Relaxed surfaces of BaZn2O3 (Cmc21)

Miller indices refer to the conventional cell with roughly a = 10.8 Å, b = 6.2 Å, c = 5.6 Å. A slab's termination, or an adsorbate's site, needn't be the most stable one. Unless it was free, the lattice is the bulk crystal's, which may come from another functional.

A (113) slab (12 Ba, 36 O and 24 Zn atoms), relaxed in r2SCAN with the first 27 atoms held:
72
Lattice="6.0877 0 0 2.9504 16.7231 0 0 0 26.1384" pbc="T T F"
Ba 2.136 3.493 11.111
O 6.807 5.689 11.216
Zn 3.877 10.846 11.411
Zn 4.961 1.688 11.694
O 4.43 12.722 11.687
O 0.799 1.323 11.968
O 4.608 3.587 11.961
Zn 7.152 9.076 12.038
O 5.226 9.532 12.022
Zn 5.098 16.641 12.321
O 2.231 10.62 12.432
Ba 3.889 7.308 12.723
Ba 8.162 15.264 12.867
O 3.794 0.737 12.972
Zn 6.952 5.894 13.167
O 1.417 7.77 13.443
Zn 4.899 13.459 13.449
O 6.825 13.094 13.723
O 4.546 15.358 13.717
Zn 4.139 4.124 13.794
O 2.213 4.58 13.777
Zn 2.086 11.689 14.076
O 5.306 5.668 14.188
Ba 0.876 2.356 14.479
Ba 5.149 10.312 14.622
O 3.732 12.508 14.727
Zn 3.94 0.942 14.922
Zn 1.205 4.362 8.185
O 7.079 6.163 8.253
O 2.368 2.856 8.442
O 6.403 10.326 8.434
Zn 5.022 11.595 8.524
Zn 4.168 2.669 8.757
O 5.325 13.373 8.885
O 5.813 3.415 9.141
Zn 1.976 9.893 9.066
Ba 0.895 0.711 9.201
Ba 5.341 8.058 9.166
O 3.643 10.588 9.423
O 4.456 0.968 9.802
Zn 1.985 6.546 9.878
Zn 6.935 15.804 9.901
Zn 4.126 14.029 10.196
O 3.792 6.093 10.341
O 1.67 8.423 10.288
O 8.366 14.685 10.339
Zn 5.219 4.828 10.522
O 5.196 15.725 10.602
Ba 6.953 12.399 10.859
Zn 1.829 8.46 15.158
O 4.326 2.846 15.32
Zn 4.092 15.775 15.525
O 3.829 8.193 15.587
O 7.668 10.391 15.569
O 8.334 16.504 15.61
Zn 5.301 6.779 15.945
O 2.316 0.636 16.001
Ba 2.262 5.452 16.426
Ba 6.875 14.426 16.355
O 6.969 7.591 16.584
Zn 3.766 12.778 16.731
Zn 2.935 2.255 17.037
O 1.139 3.059 17.041
O 4.411 14.593 16.99
Zn 6.779 11.352 17.074
Zn 5.274 3.698 17.169
O 4.646 5.453 17.197
O 4.953 11.172 17.179
O 8.121 12.48 17.593
Ba 3.218 9.458 17.653
Ba 0.242 0.721 17.944
O 4.43 2.198 18.138

A (313) slab (14 Ba, 42 O and 28 Zn atoms), relaxed in r2SCAN with the first 33 atoms held:
84
Lattice="10.5081 0 0 5.1999 10.7053 0 0 0 26.8722" pbc="T T F"
Zn 3.4 4.949 11.546
O 5.756 1.048 11.697
Ba 6.759 4.781 11.712
Zn 10.533 4.762 11.66
O 4.716 6.414 11.689
Zn 10.411 9.883 11.801
Ba 14.185 9.921 11.842
Zn 7.036 9.696 11.916
O 12.205 5.704 12.123
O 11.862 8.812 12.617
O 3.847 3.38 12.666
O 8.739 9.867 12.852
Zn 8.672 2.352 13.134
Zn 5.297 2.165 13.249
Ba 1.523 2.185 13.301
O 9.988 3.818 13.278
O 5.72 9.157 13.286
Zn 5.175 7.287 13.39
Ba 8.949 7.325 13.431
Zn 12.308 7.1 13.504
O 6.969 3.108 13.712
O 6.626 6.216 14.206
O 9.119 0.783 14.255
O 14.011 7.271 14.44
Zn 8.636 10.461 14.723
Zn 5.261 10.274 14.838
O 4.752 1.221 14.866
O 10.992 6.561 14.875
Ba 11.995 10.294 14.89
Ba 3.713 4.729 15.02
Zn 10.447 4.691 14.979
Zn 7.072 4.504 15.093
O 1.733 0.512 15.301
O 3.701 0.336 8.306
O 10.112 0.965 8.391
O 10.986 5.834 8.393
Ba 6.715 9.946 8.476
Ba 8.873 4.487 8.684
Zn 14.036 10.366 8.656
Zn 10.456 10.273 8.789
Zn 5.27 4.625 8.927
O 6.457 6.056 8.923
Zn 12.137 4.559 9.02
O 12.259 10.504 9.242
O 3.453 4.516 9.54
O 14.657 8.704 9.454
O 6.355 3.186 9.557
Ba 12.242 7.523 9.918
Zn 5.414 7.319 10.007
O 10.071 8.842 10.119
Zn 10.425 1.698 10.173
Ba 3.642 1.953 10.24
O 11.101 3.495 10.249
Zn 8.717 7.55 10.247
Zn 7.026 1.549 10.289
O 7.035 8.319 10.569
O 1.349 0.65 11.037
O 9.03 5.862 11.044
O 8.741 1.752 11.231
O 11.984 3.653 15.749
O 8.786 4.679 16.025
O 9.215 8.928 15.953
O 5.796 3.86 16.428
Zn 13.662 7.465 16.359
Zn 10.576 7.559 16.514
Zn 2.028 1.933 16.637
Zn 5.271 2.03 16.623
Ba 8.974 2.213 16.553
Ba 6.705 8.168 16.693
O 15.04 9.944 16.847
O 12.263 8.579 16.948
O 6.852 0.823 17.326
O 3.715 5.959 17.386
O 3.65 1.884 17.648
Zn 13.27 10.087 17.551
Zn 5.47 5.269 17.671
Zn 8.674 5.71 17.682
O 11.015 2.043 18.032
O 10.384 6.333 18.004
Zn 0.736 0.22 18.189
O 6.978 6.163 18.218
Ba 12.109 4.554 18.258
Ba 9.522 10.261 18.338
O 7.191 9.69 18.566

A (023) slab (14 Ba, 42 O and 28 Zn atoms), relaxed in r2SCAN with the first 34 atoms held:
84
Lattice="10.5621 0 0 -5.2811 10.6655 0 0 0 26.2098" pbc="T T F"
Ba 5.281 7.037 11.182
O 3.04 5.697 11.335
O 7.523 5.697 11.335
Zn -1.887 7.269 11.261
Zn 1.887 7.269 11.261
O 2.242 0.459 11.393
O 8.321 0.459 11.393
Zn 1.887 2.396 11.543
Zn 8.675 2.396 11.543
Ba 5.281 2.571 11.715
O 0 2.819 11.964
O 5.281 9.282 12.659
Ba 0 9.616 12.768
Zn -3.394 9.848 12.847
Zn 3.394 9.848 12.847
O -2.242 8.277 12.922
O 2.242 8.277 12.922
O 3.04 3.038 12.98
O 7.523 3.038 12.98
Zn 3.394 4.975 13.13
Zn 7.168 4.975 13.13
Ba 0 5.151 13.302
O 5.281 5.398 13.55
O 5.281 1.196 14.246
Ba 0 1.53 14.355
Zn 3.394 1.762 14.434
Zn 7.168 1.762 14.434
O 2.242 0.191 14.508
O 8.321 0.191 14.508
O -2.242 5.618 14.566
O 2.242 5.618 14.566
Zn -1.887 7.555 14.716
Zn 1.887 7.555 14.716
Ba 5.281 7.73 14.888
O 3.243 0.6 8.143
O 7.319 0.6 8.143
Ba 5.281 2.04 8.115
O -2.242 6 8.428
O 2.242 6 8.428
O 0 1.829 8.505
Zn 1.861 1.764 8.458
Zn 8.701 1.764 8.458
Zn -3.465 7.404 8.571
Zn 3.465 7.404 8.571
Ba 0 7.907 8.665
O 5.281 7.949 8.724
Ba 0 4.363 9.491
O 5.281 4.289 9.55
Zn 3.363 4.794 9.568
Zn 7.199 4.794 9.568
O 2.389 3.109 9.755
O 8.173 3.109 9.755
O -2.374 8.553 9.797
O 2.374 8.553 9.797
Zn -1.881 10.46 9.931
Zn 1.881 10.46 9.931
Ba 5.281 10.344 10.089
O 5.281 0.164 10.426
O 0 6.781 11.051
O 0 7.894 15.22
Ba 5.281 4.063 15.927
O 0 3.676 15.971
O 2.924 2.785 16.101
O 7.638 2.785 16.101
Zn -1.84 4.395 16.077
Zn 1.84 4.395 16.077
O -2.998 8.188 16.21
O 2.998 8.188 16.21
Zn -3.396 10.124 16.368
Zn 3.396 10.124 16.368
Ba 0 10.214 16.412
O 0 0.018 16.591
O 5.281 6.329 17.11
Zn 3.44 6.639 17.31
Zn 7.122 6.639 17.31
O 3.078 0.155 17.703
O 7.485 0.155 17.703
Zn 3.646 1.903 17.683
Zn 6.916 1.903 17.683
O -2.035 5.488 17.701
O 2.035 5.488 17.701
Ba 0 6.789 17.656
Ba 0 1.99 17.897
O 5.281 2.637 18.085

A (113) slab (12 Ba, 36 O and 24 Zn atoms), relaxed in r2SCAN with the first 27 atoms held:
72
Lattice="6.0877 0 0 2.9504 16.7231 0 0 0 26.1895" pbc="T T F"
Ba 0.876 2.356 11.267
Ba 5.149 10.312 11.411
O 3.732 12.508 11.516
Zn 3.94 0.942 11.711
O 4.492 2.818 11.987
Zn 1.886 8.507 11.993
O 3.812 8.142 12.267
O 7.621 10.406 12.261
Zn 4.077 15.895 12.338
O 8.239 16.351 12.321
Zn 5.161 6.737 12.62
O 2.294 0.716 12.732
Ba 6.902 14.127 13.023
Ba 2.136 5.36 13.167
O 6.807 7.556 13.271
Zn 3.877 12.713 13.466
Zn 4.961 3.555 13.749
O 4.43 14.589 13.742
O 0.799 3.19 14.023
O 4.608 5.454 14.017
Zn 7.152 10.943 14.093
O 5.226 11.399 14.077
Zn 2.148 1.785 14.376
O 2.231 12.487 14.487
Ba 3.889 9.175 14.778
Ba 5.211 0.408 14.922
O 3.794 2.604 15.027
Ba 2.113 3.778 7.919
O 1.862 6.077 8.227
Zn 4.127 11.239 8.466
O 4.021 13.076 8.533
O 4.512 3.466 8.741
O 5.273 9.76 8.729
O 0.851 1.318 8.764
Zn 5.065 1.707 8.829
Zn 7.074 9.449 9.032
Ba 3.738 7.478 9.322
O 2.576 10.395 9.336
Zn 2.098 0.061 9.39
Ba 8.296 14.739 9.447
O 3.935 0.414 9.667
Zn 6.981 6.026 9.892
Zn 4.981 13.4 10.181
O 7.31 7.964 10.275
O 4.542 15.331 10.491
Zn 4.119 4.19 10.559
O 6.812 13.016 10.647
O 2.156 4.515 10.66
O 5.279 5.765 10.844
Zn 2.113 11.63 10.824
Zn 7.082 7.774 15.221
Zn 4.822 15.3 15.472
O 7.513 9.672 15.58
O 2.455 6.64 15.773
O 1.636 0.501 15.858
Zn 4.226 5.828 15.89
O 6.786 15.033 15.904
Zn 8.214 13.669 16.246
O 5.58 7.343 16.48
Ba 5.168 12.322 16.736
O 3.815 14.403 16.844
Zn 3.933 2.894 16.98
Zn 2.107 10.682 17.07
O 4.737 4.601 17.242
Ba 1.121 4.905 17.192
Zn 0.771 1.633 17.288
O 5.075 1.266 17.463
Zn 4.817 8.559 17.525
O 7.528 12.319 17.521
O 3.887 10.066 17.551
O 2.211 2.564 17.905
Ba 6.173 16.49 17.963
